Relaxed point defects in Hf6N (P-31m)

Each is one defect in a periodic cell, named by the atoms that it adds and removes. Nearby atoms may have rearranged, and its site needn't be the most stable one. Unless it was free, the lattice is the bulk crystal's, which may come from another functional.

Ta in place of one Hf atom (Hf47N8Ta), relaxed in r2SCAN:
56
Lattice="0 0 10.2446 5.5686 9.6451 0 -11.1372 0 0" pbc="T T T"
N -11.093 0.002 0.029
N -5.578 0.002 0.007
N -8.35 4.824 0.003
N -2.781 4.825 0.003
Ta -9.335 0.002 1.317
Hf -3.748 0.002 1.298
Hf -6.51 1.571 1.301
Hf -0.896 1.577 1.307
Hf -9.252 3.224 1.292
Hf -3.691 3.25 1.301
Hf -6.529 4.826 1.301
Hf -0.961 4.824 1.302
Hf -3.683 6.426 1.292
Hf 1.878 6.4 1.301
Hf -6.466 8.073 1.307
Hf -0.942 8.079 1.301
Hf -7.406 0.002 3.809
Hf -1.825 0.003 3.833
Hf -10.204 1.559 3.796
Hf -4.664 1.577 3.82
Hf -1.867 3.243 3.825
Hf -7.431 3.255 3.824
Hf -4.598 4.837 3.817
Hf 0.971 4.813 3.817
Hf -7.436 6.408 3.826
Hf -1.862 6.395 3.824
Hf -4.636 8.092 3.796
Hf 0.904 8.073 3.82
N -11.123 0.003 5.116
N -5.574 0.003 5.122
N -8.349 4.826 5.121
N -2.78 4.824 5.121
Hf -9.309 0.002 6.431
Hf -3.739 0.003 6.42
Hf -6.478 1.576 6.427
Hf -0.898 1.58 6.421
Hf -9.259 3.247 6.421
Hf -3.692 3.247 6.423
Hf -6.526 4.828 6.423
Hf -0.958 4.822 6.423
Hf -3.691 6.403 6.421
Hf 1.876 6.403 6.422
Hf -6.466 8.071 6.421
Hf -0.909 8.075 6.427
Hf -10.209 1.575 8.948
Hf -7.433 3.257 8.942
Hf -4.6 4.829 8.947
Hf 0.969 4.821 8.947
Hf -1.865 6.393 8.942
Hf -4.64 8.075 8.949
Hf -7.41 0.003 8.965
Hf -1.799 0.003 8.967
Hf -4.661 1.578 8.951
Hf -1.867 3.239 8.954
Hf 3.702 6.411 8.954
Hf 0.908 8.072 8.952

Ta in place of one N atom (Hf48N7Ta), relaxed in r2SCAN:
56
Lattice="0 0 10.2446 5.5686 9.6451 0 -11.1372 0 0" pbc="T T T"
Ta -11.133 0.002 0.004
N -5.564 0.002 0.001
N -8.349 4.825 0.002
N -2.781 4.825 0.002
Hf -3.658 0.002 1.218
Hf -9.301 3.175 1.217
Hf -3.733 6.475 1.218
Hf -6.427 1.572 1.308
Hf -3.708 3.293 1.308
Hf -6.558 4.788 1.309
Hf -0.989 4.862 1.308
Hf 1.861 6.358 1.309
Hf -0.859 8.078 1.308
Hf -9.04 0.003 1.531
Hf -1.042 1.815 1.531
Hf -6.611 7.835 1.531
Hf -1.832 0.002 3.82
Hf -10.214 1.594 3.82
Hf -4.624 1.579 3.808
Hf -7.453 3.223 3.809
Hf 0.954 4.799 3.809
Hf -4.615 4.851 3.808
Hf -1.885 6.427 3.808
Hf -4.646 8.057 3.82
Hf 0.945 8.072 3.808
Hf -7.34 0.002 3.892
Hf -1.892 3.287 3.892
Hf -7.46 6.364 3.892
N -11.133 0.002 5.123
N -5.564 0.002 5.124
N -8.348 4.825 5.124
N -2.78 4.825 5.124
Hf -9.296 0.002 6.427
Hf -3.787 0.002 6.356
Hf -6.504 1.579 6.439
Hf -0.914 1.593 6.427
Hf -3.675 3.223 6.439
Hf -9.237 3.287 6.356
Hf -0.945 4.799 6.439
Hf -6.513 4.851 6.44
Hf -3.668 6.364 6.356
Hf 1.894 6.427 6.44
Hf -6.483 8.057 6.427
Hf -0.935 8.071 6.439
Hf -2.087 0.003 8.717
Hf -10.087 1.813 8.717
Hf -4.518 7.837 8.717
Hf -4.701 1.572 8.939
Hf -7.421 3.293 8.94
Hf -4.571 4.788 8.939
Hf 0.998 4.862 8.939
Hf -1.852 6.357 8.939
Hf 0.868 8.078 8.939
Hf -7.469 0.002 9.03
Hf -1.828 3.175 9.03
Hf -7.396 6.475 9.03
